Relaxed surfaces of CoZnIn2 (P42/mnm)

Miller indices refer to the conventional cell with roughly a = 6.5 Å, c = 7.1 Å. A slab's termination, or an adsorbate's site, needn't be the most stable one. Unless it was free, the lattice is the bulk crystal's, which may come from another functional.

A (111) slab (12 Co, 24 In and 12 Zn atoms), relaxed in r2SCAN:
48
Lattice="9.2259 0 0 4.6129 8.3838 0 0 0 25.8957" pbc="T T F"
Zn 6.855 1.324 7.334
In 8.888 3.035 7.417
In 12.221 7.113 8.174
In 6.201 7.218 8.319
In 4.547 2.626 8.442
Co 4.605 5.203 8.407
Zn 11.517 4.414 8.751
Zn 6.84 4.451 8.922
Co 5.822 0.313 9.197
In 9.24 6.391 9.169
Co 3.466 0.281 9.278
Co 9.244 3.947 9.725
In 1.583 1.834 9.933
In 7.674 1.822 10.162
In 4.647 5.643 10.814
Zn 11.47 7.449 11.068
Zn 7.075 7.486 11.132
In 4.675 1.048 11.39
In 7.744 4.67 11.8
In 10.814 4.651 11.765
Co 9.283 2.517 12.063
In 0.038 0.035 12.487
Zn 2.357 2.026 12.885
Co 6.077 6.23 12.948
Co 12.449 6.23 12.948
Zn 6.97 2.051 13.011
In 4.651 4.042 13.409
Co 4.67 1.56 13.833
In 7.744 7.791 14.096
In 10.814 7.81 14.131
In 9.288 3.029 14.505
Zn 7.075 4.975 14.764
Zn 11.47 5.012 14.828
In 4.647 6.818 15.082
In 3.061 2.255 15.734
In 6.196 2.243 15.962
Co 4.631 0.13 16.171
Co 8.079 3.796 16.617
Co 10.435 3.764 16.699
In 9.24 6.07 16.726
Zn 6.84 8.01 16.973
Zn 11.517 8.046 17.145
In 9.16 1.451 17.454
Co 4.605 7.258 17.489
In 6.201 5.243 17.577
In 2.995 5.348 17.721
In 4.275 1.042 18.478
Zn 2.242 2.753 18.562

A (111) slab (12 Co, 24 In and 12 Zn atoms), relaxed in r2SCAN with the first 16 atoms held:
48
Lattice="9.2259 0 0 4.6129 8.3838 0 0 0 25.2496" pbc="T T F"
In 7.693 4.679 11.022
In 10.759 4.679 11.022
Co 9.226 2.548 11.271
In 9.226 0.061 11.668
Zn 2.306 2.039 12.044
Zn 6.919 2.039 12.044
Co 5.994 6.23 12.044
Co 12.458 6.23 12.044
In 4.613 4.016 12.421
Co 4.613 1.529 12.817
In 7.693 7.782 13.067
In 10.759 7.782 13.067
In 9.226 3.164 13.713
Zn 6.919 4.961 13.97
Zn 11.532 4.961 13.97
In 4.613 6.758 14.228
In 6.225 7.152 7.353
In 12.227 7.152 7.353
In 4.613 2.546 7.548
Co 4.613 5.144 7.495
Zn 6.966 4.396 8.004
Zn 11.485 4.396 8.004
In 9.226 6.259 8.21
Co 3.459 0.22 8.331
Co 5.767 0.22 8.331
In 1.533 1.793 8.951
In 7.693 1.793 8.951
Co 9.226 3.886 9.097
In 4.613 5.669 9.883
Zn 6.999 7.455 10.176
Zn 11.452 7.455 10.176
In 4.613 0.997 10.434
In 3.054 2.195 14.831
In 6.172 2.195 14.831
Co 4.613 0.079 15.132
In 9.226 6.005 15.665
Co 7.896 3.77 15.879
Co 10.556 3.77 15.879
Zn 6.94 8.071 16.215
Zn 11.511 8.071 16.215
In 9.226 1.442 16.408
Co 4.613 7.312 16.615
In 3.007 5.401 16.851
In 6.219 5.401 16.851
In 4.613 1.052 17.529
Zn 2.409 2.579 17.651
Zn 6.817 2.579 17.651
In 9.226 3.932 18.399

A (100) slab (16 Co, 32 In and 16 Zn atoms), relaxed in r2SCAN:
64
Lattice="9.5691 0 0 0.6741 9.5453 0 0 0 27.3873" pbc="T T F"
Zn 9.495 2.269 6.731
Zn 2.348 2.099 7.309
In 5.396 1.838 8.226
In 0.884 6.603 8.242
Co 7.847 1.827 8.335
In 7.882 4.325 8.254
Co 3.374 6.532 8.346
In 3.484 8.961 8.262
In 8.205 8.974 9.017
In 5.769 6.719 9.11
In 3.03 4.241 9.23
Co 3.203 1.614 9.461
In 0.487 1.906 9.527
Co 8.33 6.411 9.56
Zn 5.508 9.48 10.44
Zn 7.236 2.475 10.51
Zn 0.348 4.737 10.513
Zn 2.822 7.145 10.509
Co 7.031 7.827 11.33
Co 1.907 3.051 11.41
In 4.481 2.728 11.515
In 7.129 5.235 11.546
In 9.622 7.56 11.491
In 2.134 0.44 11.57
In 6.848 0.441 12.565
In 9.289 2.698 12.627
In 2.42 5.201 12.62
In 4.85 7.471 12.573
Co 6.646 3.081 12.777
Co 2.232 7.848 12.753
Zn 2.577 2.385 13.727
Zn 5.086 4.747 13.718
Zn 7.682 7.175 13.66
Zn 10.215 9.512 13.669
Co 7.989 1.64 14.611
Co 3.538 6.446 14.634
In 5.37 2.028 14.822
In 7.794 4.303 14.76
In 0.911 6.82 14.768
In 3.346 9.084 14.814
In 0.603 1.97 15.841
In 5.711 6.87 15.817
In 3.097 4.293 15.896
In 8.159 9.05 15.872
Co 8.299 6.46 15.978
Co 3.182 1.69 16.057
Zn 4.723 0.054 16.948
Zn 7.426 2.271 16.877
Zn 9.871 4.786 16.874
Zn 2.879 7.084 16.878
Co 1.861 3.085 17.828
In 7.058 5.124 17.861
Co 6.958 7.854 17.926
In 9.566 7.496 18.158
In 1.987 0.509 18.277
In 4.408 2.78 18.37
Co 2.306 7.679 19.041
In 9.317 2.785 19.134
Co 6.823 2.926 19.053
In 2.201 5.189 19.146
In 4.737 7.616 19.126
In 6.661 0.481 19.162
Zn 7.381 6.966 20.079
Zn 7.379 4.539 20.656

A (101) slab (12 Co, 24 In and 12 Zn atoms), relaxed in r2SCAN with the first 16 atoms held:
48
Lattice="6.5237 0 0 0 9.5691 0 0 0 27.4596" pbc="T T F"
In 2.178 3.36 11.943
In 1.084 8.145 11.943
Zn 3.262 0.674 12.416
Zn 0 5.459 12.416
In 5.44 2.772 12.89
In 4.346 7.557 12.89
Co 0.976 3.9 14.089
Co 2.286 8.685 14.089
In 1.084 1.295 14.476
In 2.178 6.079 14.476
Zn 3.262 3.235 14.803
Zn 0 8.019 14.803
In 4.346 0.391 15.129
In 5.44 5.175 15.129
Co 5.547 2.569 15.517
Co 4.238 7.354 15.517
In 1.272 2.665 7.076
In 1.989 7.449 7.076
Zn 6.448 0.306 7.654
Zn 3.338 5.091 7.654
In 4.534 2.429 8.112
In 5.252 7.214 8.112
Co 2.338 3.536 9.257
Co 0.924 8.321 9.257
In 2.24 0.9 9.638
In 1.022 5.685 9.638
Zn 0.035 2.891 10.007
Zn 3.227 7.676 10.007
In 5.432 0.065 10.406
In 4.354 4.85 10.406
Co 4.215 2.248 10.755
Co 5.57 7.032 10.755
In 1.076 3.787 16.78
In 2.186 8.571 16.78
Zn 0.049 1.094 17.26
Zn 3.212 5.879 17.26
In 4.303 3.149 17.548
In 5.482 7.934 17.548
Co 2.385 4.301 18.952
Co 0.877 9.085 18.952
In 2.14 1.684 19.569
In 1.122 6.469 19.569
Zn 0.041 3.801 19.699
Zn 3.22 8.586 19.699
Co 4.183 3.296 19.97
Co 5.603 8.081 19.97
In 5.483 1.088 20.194
In 4.303 5.872 20.194

A (212) slab (20 Co, 40 In and 20 Zn atoms), relaxed in r2SCAN with the first 24 atoms held:
80
Lattice="9.5691 0 0 -4.4475 13.8929 0 0 0 25.5455" pbc="T T F"
In 3.36 13.324 10.835
Co -2.552 9.748 10.867
In 0.958 6.428 10.973
Zn 7.682 5.523 11.652
Zn 0.674 12.469 11.652
In 4.838 4.617 12.331
Co 8.348 1.297 12.437
In -2.012 11.614 12.469
In 0.054 3.589 12.707
Co 2.232 4.851 12.658
In -1.424 8.225 12.7
In 5.742 1.329 12.838
Zn 2.898 2.459 12.773
Zn 5.459 9.406 12.773
In 2.772 10.586 12.845
Co 3.563 0.067 12.887
Co 7.017 3.622 13.108
In 3.36 7.198 13.076
In 0.958 0.302 13.214
Zn 0.674 6.342 13.893
Zn 3.235 13.289 13.893
In 0.391 12.383 14.572
In 7.557 5.487 14.711
Co 3.9 9.063 14.678
Zn 5.093 10.736 7.396
In 4.525 2.038 7.923
In 2.346 9.948 7.931
In -0.248 2.864 7.984
In -3.974 13.539 7.957
Zn 7.267 0.752 8.064
Co 6.786 3.201 8.226
In -2.438 9.082 8.228
Co -1.404 13.775 8.197
In 3.219 7.083 8.319
Zn 0.308 7.969 8.397
Co 3.482 12.237 8.47
In 0.858 12.563 8.542
In 7.716 5.523 8.632
Co 1.892 1.744 8.717
Zn 5.037 4.671 9.173
Zn -1.939 11.686 9.284
In 2.373 3.857 10.067
Co -1.249 7.453 10.128
In 4.828 10.756 10.194
Co 2.213 11.018 10.423
In 5.74 7.472 10.55
In 0.002 9.83 10.5
In 3.119 0.519 10.554
Zn 0.33 1.541 10.552
In 7.198 2.795 10.608
Co 3.556 6.168 10.601
Zn 2.831 8.67 10.662
In 8.202 2.113 14.931
Co -2.202 12.629 14.94
Zn 5.528 3.339 15.044
In 2.744 4.399 15.004
In 1.314 9.031 15.042
Zn -1.538 10.229 15.015
In 5.204 11.318 15.103
Co -0.899 7.798 15.192
In 3.438 1.133 15.275
Co 2.593 11.404 15.361
In 6.026 8.099 15.615
Zn 3.353 7.155 16.293
Zn 0.805 0.249 16.376
Co 3.975 3.098 16.901
Co -1.833 6.578 16.938
In 3.216 13.333 16.888
In 0.722 6.269 17.224
Zn 0.98 11.031 17.154
Co 8.671 1.747 17.31
Co 2.94 5.036 17.348
In 3.49 9.746 17.402
In -1.399 12.454 17.389
Zn -1.339 4.196 17.503
In 5.511 5.384 17.558
In -0.9 8.94 17.629
In 6.212 2.138 17.714
In 1.341 2.906 17.658
Zn 3.603 1.096 18.136
